Relaxed surfaces of SnCu2SeS2 (Cc)

Miller indices refer to the conventional cell with roughly a = 6.8 Å, b = 11.8 Å, c = 6.8 Å, beta = 109.3°. A slab's termination, or an adsorbate's site, needn't be the most stable one. Unless it was free, the lattice is the bulk crystal's, which may come from another functional.

A (010) slab with O added as an adsorbate (8 Cu, 1 O, 8 S, 4 Se and 4 Sn atoms, net moment 1.6 μB), relaxed in r2SCAN with the first 16 atoms held:
25
Lattice="6.7522 0 0 2.2648 6.3799 0 0 0 24.0783" pbc="T T F"
Se 2.278 3.726 5.737
S 4.461 0.787 5.827
Cu 4.318 2.879 6.508
Sn 8.744 6.087 6.487
Cu 5.635 6.259 7.604
S 5.802 3.983 7.763
Cu 1.222 3.149 7.867
S 1.283 0.806 7.959
Se 4.637 0.676 9.681
Sn 4.504 3.288 9.686
S 2.187 3.961 9.816
Cu 2.521 6.248 9.789
S 1.055 0.771 11.763
Cu 1.388 3.058 11.789
Sn 3.372 0.098 11.892
Se 5.77 3.866 11.897
S 2.368 3.965 13.565
Cu 2.246 6.271 13.651
S 4.64 0.851 13.804
Cu 4.077 3.531 15.025
Cu 5.534 6.1 15.137
Sn 1.192 2.997 15.562
Se 1.064 0.453 15.693
S 5.888 4.155 16.147
O 2.874 3.397 16.457

A (010) slab with O added as an adsorbate (8 Cu, 1 O, 8 S, 4 Se and 4 Sn atoms, net moment 0.3 μB), relaxed in r2SCAN with the first 16 atoms held:
25
Lattice="6.7522 0 0 2.2648 6.3799 0 0 0 24.0783" pbc="T T F"
Se 2.278 3.726 5.737
S 4.461 0.787 5.827
Cu 4.318 2.879 6.508
Sn 8.744 6.087 6.487
Cu 5.635 6.259 7.604
S 5.802 3.983 7.763
Cu 1.222 3.149 7.867
S 1.283 0.806 7.959
Se 4.637 0.676 9.681
Sn 4.504 3.288 9.686
S 2.187 3.961 9.816
Cu 2.521 6.248 9.789
S 1.055 0.771 11.763
Cu 1.388 3.058 11.789
Sn 3.372 0.098 11.892
Se 5.77 3.866 11.897
S 2.417 3.927 13.581
Cu 2.294 6.225 13.574
S 4.637 0.819 13.856
Cu 4.532 3.136 14.079
Cu 5.449 6.013 15.089
Se 1 0.304 15.681
S 5.693 3.971 15.786
Sn 1.475 3.694 15.911
O 2.373 5.455 16.624

A (010) slab with O added as an adsorbate (8 Cu, 1 O, 8 S, 4 Se and 4 Sn atoms, net moment 0.2 μB), relaxed in r2SCAN with the first 16 atoms held:
25
Lattice="6.7522 0 0 2.2648 6.3799 0 0 0 24.0783" pbc="T T F"
Se 2.278 3.726 5.737
S 4.461 0.787 5.827
Cu 4.318 2.879 6.508
Sn 8.744 6.087 6.487
Cu 5.635 6.259 7.604
S 5.802 3.983 7.763
Cu 1.222 3.149 7.867
S 1.283 0.806 7.959
Se 4.637 0.676 9.681
Sn 4.504 3.288 9.686
S 2.187 3.961 9.816
Cu 2.521 6.248 9.789
S 1.055 0.771 11.763
Cu 1.388 3.058 11.789
Sn 3.372 0.098 11.892
Se 5.77 3.866 11.897
S 2.286 3.982 13.648
Cu 4.342 3.065 13.744
Cu 2.346 6.287 13.699
S 4.675 0.8 13.831
Cu 5.326 6.224 15.045
S 5.396 4.027 15.478
Se 1.026 0.648 15.788
Sn 1.263 3.251 15.842
O 4.57 3.618 16.681

A (010) slab with O added as an adsorbate (8 Cu, 1 O, 8 S, 4 Se and 4 Sn atoms), relaxed in r2SCAN with the first 16 atoms held:
25
Lattice="6.7522 0 0 2.2648 6.3799 0 0 0 24.0783" pbc="T T F"
Se 2.278 3.726 5.737
S 4.461 0.787 5.827
Cu 4.318 2.879 6.508
Sn 8.744 6.087 6.487
Cu 5.635 6.259 7.604
S 5.802 3.983 7.763
Cu 1.222 3.149 7.867
S 1.283 0.806 7.959
Se 4.637 0.676 9.681
Sn 4.504 3.288 9.686
S 2.187 3.961 9.816
Cu 2.521 6.248 9.789
S 1.055 0.771 11.763
Cu 1.388 3.058 11.789
Sn 3.372 0.098 11.892
Se 5.77 3.866 11.897
Cu 2.512 6.083 13.73
S 2.121 3.811 13.791
S 4.854 0.535 13.972
O 5.169 2.099 14.294
Cu 3.963 3.786 14.965
Sn 7.086 2.778 15.182
Cu 5.479 6.168 15.203
Se 1.078 0.492 15.906
S 5.594 4.263 16.365

A (010) slab with O added as an adsorbate (8 Cu, 1 O, 8 S, 4 Se and 4 Sn atoms), relaxed in r2SCAN with the first 16 atoms held:
25
Lattice="6.7522 0 0 2.2648 6.3799 0 0 0 24.0783" pbc="T T F"
Se 2.278 3.726 5.737
S 4.461 0.787 5.827
Cu 4.318 2.879 6.508
Sn 8.744 6.087 6.487
Cu 5.635 6.259 7.604
S 5.802 3.983 7.763
Cu 1.222 3.149 7.867
S 1.283 0.806 7.959
Se 4.637 0.676 9.681
Sn 4.504 3.288 9.686
S 2.187 3.961 9.816
Cu 2.521 6.248 9.789
S 1.055 0.771 11.763
Cu 1.388 3.058 11.789
Sn 3.372 0.098 11.892
Se 5.77 3.866 11.897
S 2.505 3.885 13.648
Cu 2.366 6.171 13.666
S 4.682 0.783 13.841
Cu 4.739 3.095 14.23
Sn 7.411 2.887 14.906
Cu 5.296 6.293 15.039
Se 0.962 0.585 15.808
S 5.261 4.33 16.033
O 6.852 4.093 16.455

A (010) slab with S added as an adsorbate (8 Cu, 9 S, 4 Se and 4 Sn atoms), relaxed in r2SCAN with the first 16 atoms held:
25
Lattice="6.7522 0 0 2.2648 6.3799 0 0 0 24.0783" pbc="T T F"
Se 2.278 3.726 5.737
S 4.461 0.787 5.827
Cu 4.318 2.879 6.508
Sn 8.744 6.087 6.487
Cu 5.635 6.259 7.604
S 5.802 3.983 7.763
Cu 1.222 3.149 7.867
S 1.283 0.806 7.959
Se 4.637 0.676 9.681
Sn 4.504 3.288 9.686
S 2.187 3.961 9.816
Cu 2.521 6.248 9.789
S 1.055 0.771 11.763
Cu 1.388 3.058 11.789
Sn 3.372 0.098 11.892
Se 5.77 3.866 11.897
S 2.337 4.014 13.582
Cu 2.358 6.325 13.722
S 4.652 0.794 13.843
Cu 4.419 3.09 13.777
Cu 5.357 6.197 15.11
S 5.385 4.028 15.61
Se 1.049 0.636 15.82
Sn 1.697 3.117 15.799
S 3.983 3.429 17.003

A (010) slab with S added as an adsorbate (8 Cu, 9 S, 4 Se and 4 Sn atoms, net moment 0.3 μB), relaxed in r2SCAN with the first 16 atoms held:
25
Lattice="6.7522 0 0 2.2648 6.3799 0 0 0 24.0783" pbc="T T F"
Se 2.278 3.726 5.737
S 4.461 0.787 5.827
Cu 4.318 2.879 6.508
Sn 8.744 6.087 6.487
Cu 5.635 6.259 7.604
S 5.802 3.983 7.763
Cu 1.222 3.149 7.867
S 1.283 0.806 7.959
Se 4.637 0.676 9.681
Sn 4.504 3.288 9.686
S 2.187 3.961 9.816
Cu 2.521 6.248 9.789
S 1.055 0.771 11.763
Cu 1.388 3.058 11.789
Sn 3.372 0.098 11.892
Se 5.77 3.866 11.897
Cu 2.286 6.19 13.535
S 2.332 3.906 13.661
S 4.681 0.877 13.758
Cu 4.45 3.147 13.955
Cu 6.488 5.912 15.442
Se 1.014 0.447 15.672
S 5.552 3.943 15.734
Sn 7.924 3.315 15.85
S 8.314 5.946 16.793

A (010) slab with S added as an adsorbate (8 Cu, 9 S, 4 Se and 4 Sn atoms, net moment 0.2 μB), relaxed in r2SCAN with the first 16 atoms held:
25
Lattice="6.7522 0 0 2.2648 6.3799 0 0 0 24.0783" pbc="T T F"
Se 2.278 3.726 5.737
S 4.461 0.787 5.827
Cu 4.318 2.879 6.508
Sn 8.744 6.087 6.487
Cu 5.635 6.259 7.604
S 5.802 3.983 7.763
Cu 1.222 3.149 7.867
S 1.283 0.806 7.959
Se 4.637 0.676 9.681
Sn 4.504 3.288 9.686
S 2.187 3.961 9.816
Cu 2.521 6.248 9.789
S 1.055 0.771 11.763
Cu 1.388 3.058 11.789
Sn 3.372 0.098 11.892
Se 5.77 3.866 11.897
S 2.264 4.082 13.585
Cu 4.202 2.987 13.741
Cu 0.105 0.011 13.765
S 4.659 0.783 13.855
S 5.317 3.744 15.519
Sn 7.729 3.235 15.551
Cu 5.86 5.926 15.632
Se 1.365 0.665 15.749
S 7.632 5.274 16.86

A (010) slab with S added as an adsorbate (8 Cu, 9 S, 4 Se and 4 Sn atoms), relaxed in r2SCAN with the first 16 atoms held:
25
Lattice="6.7522 0 0 2.2648 6.3799 0 0 0 24.0783" pbc="T T F"
Se 2.278 3.726 5.737
S 4.461 0.787 5.827
Cu 4.318 2.879 6.508
Sn 8.744 6.087 6.487
Cu 5.635 6.259 7.604
S 5.802 3.983 7.763
Cu 1.222 3.149 7.867
S 1.283 0.806 7.959
Se 4.637 0.676 9.681
Sn 4.504 3.288 9.686
S 2.187 3.961 9.816
Cu 2.521 6.248 9.789
S 1.055 0.771 11.763
Cu 1.388 3.058 11.789
Sn 3.372 0.098 11.892
Se 5.77 3.866 11.897
S 2.366 3.979 13.589
Cu 2.3 6.286 13.603
S 4.653 0.838 13.834
Cu 4.473 3.141 14.015
Cu 5.563 6.021 15.116
Se 1.168 0.496 15.659
Sn 7.989 3.617 15.764
S 5.562 3.95 15.788
S 2.285 5.554 17.058

A (010) slab (8 Cu, 8 S, 4 Se and 4 Sn atoms), relaxed in r2SCAN with the first 16 atoms held:
24
Lattice="6.7522 0 0 2.2648 6.3799 0 0 0 24.0783" pbc="T T F"
Se 2.278 3.726 5.737
S 4.461 0.787 5.827
Cu 4.318 2.879 6.508
Sn 8.744 6.087 6.487
Cu 5.635 6.259 7.604
S 5.802 3.983 7.763
Cu 1.222 3.149 7.867
S 1.283 0.806 7.959
Se 4.637 0.676 9.681
Sn 4.504 3.288 9.686
S 2.187 3.961 9.816
Cu 2.521 6.248 9.789
S 1.055 0.771 11.763
Cu 1.388 3.058 11.789
Sn 3.372 0.098 11.892
Se 5.77 3.866 11.897
S 2.419 3.998 13.62
Cu 2.359 6.345 13.721
S 4.668 0.79 13.816
Cu 4.508 3.066 13.977
Sn 7.6 2.879 15.059
Cu 5.455 6.066 15.077
Se 1.151 0.536 15.849
S 5.601 3.973 15.752

A (010) slab (8 Cu, 8 S, 4 Se and 4 Sn atoms), relaxed in HSE06+D4 with the first 16 atoms held:
24
Lattice="6.7522 0 0 2.2648 6.3799 0 0 0 24.0783" pbc="T T F"
Se 2.278 3.726 5.737
S 4.461 0.787 5.827
Cu 4.318 2.879 6.508
Sn 8.744 6.087 6.487
Cu 5.635 6.259 7.604
S 5.802 3.983 7.763
Cu 1.222 3.149 7.867
S 1.283 0.806 7.959
Se 4.637 0.676 9.681
Sn 4.504 3.288 9.686
S 2.187 3.961 9.816
Cu 2.521 6.248 9.789
S 1.055 0.771 11.763
Cu 1.388 3.058 11.789
Sn 3.372 0.098 11.892
Se 5.77 3.866 11.897
S 2.389 3.987 13.642
Cu 2.323 6.313 13.688
S 4.644 0.786 13.777
Cu 4.472 3.065 13.943
Sn 7.614 2.879 15.073
Cu 5.447 6.055 15.072
S 5.623 3.929 15.745
Se 1.114 0.558 15.842

A (010) slab with O added as an adsorbate (8 Cu, 1 O, 8 S, 4 Se and 4 Sn atoms), relaxed in HSE06+D4 with the first 16 atoms held:
25
Lattice="6.7522 0 0 2.2648 6.3799 0 0 0 24.0783" pbc="T T F"
Se 2.278 3.726 5.737
S 4.461 0.787 5.827
Cu 4.318 2.879 6.508
Sn 8.744 6.087 6.487
Cu 5.635 6.259 7.604
S 5.802 3.983 7.763
Cu 1.222 3.149 7.867
S 1.283 0.806 7.959
Se 4.637 0.676 9.681
Sn 4.504 3.288 9.686
S 2.187 3.961 9.816
Cu 2.521 6.248 9.789
S 1.055 0.771 11.763
Cu 1.388 3.058 11.789
Sn 3.372 0.098 11.892
Se 5.77 3.866 11.897
Cu 2.529 6.011 13.674
S 2.083 3.734 13.822
S 4.833 0.484 13.907
O 5.188 2.028 14.149
Cu 3.939 3.716 14.974
Sn 7.046 2.694 15.118
Cu 5.44 6.158 15.2
Se 1.002 0.449 15.894
S 5.631 4.189 16.313

A (010) slab with S added as an adsorbate (8 Cu, 9 S, 4 Se and 4 Sn atoms), relaxed in HSE06+D4 with the first 16 atoms held:
25
Lattice="6.7522 0 0 2.2648 6.3799 0 0 0 24.0783" pbc="T T F"
Se 2.278 3.726 5.737
S 4.461 0.787 5.827
Cu 4.318 2.879 6.508
Sn 8.744 6.087 6.487
Cu 5.635 6.259 7.604
S 5.802 3.983 7.763
Cu 1.222 3.149 7.867
S 1.283 0.806 7.959
Se 4.637 0.676 9.681
Sn 4.504 3.288 9.686
S 2.187 3.961 9.816
Cu 2.521 6.248 9.789
S 1.055 0.771 11.763
Cu 1.388 3.058 11.789
Sn 3.372 0.098 11.892
Se 5.77 3.866 11.897
S 2.342 4 13.577
Cu 2.29 6.324 13.607
S 4.621 0.84 13.814
Cu 4.451 3.169 13.968
Cu 5.575 6.029 15.126
Se 1.149 0.475 15.678
Sn 7.972 3.604 15.7
S 5.565 3.934 15.776
S 2.289 5.497 17.015
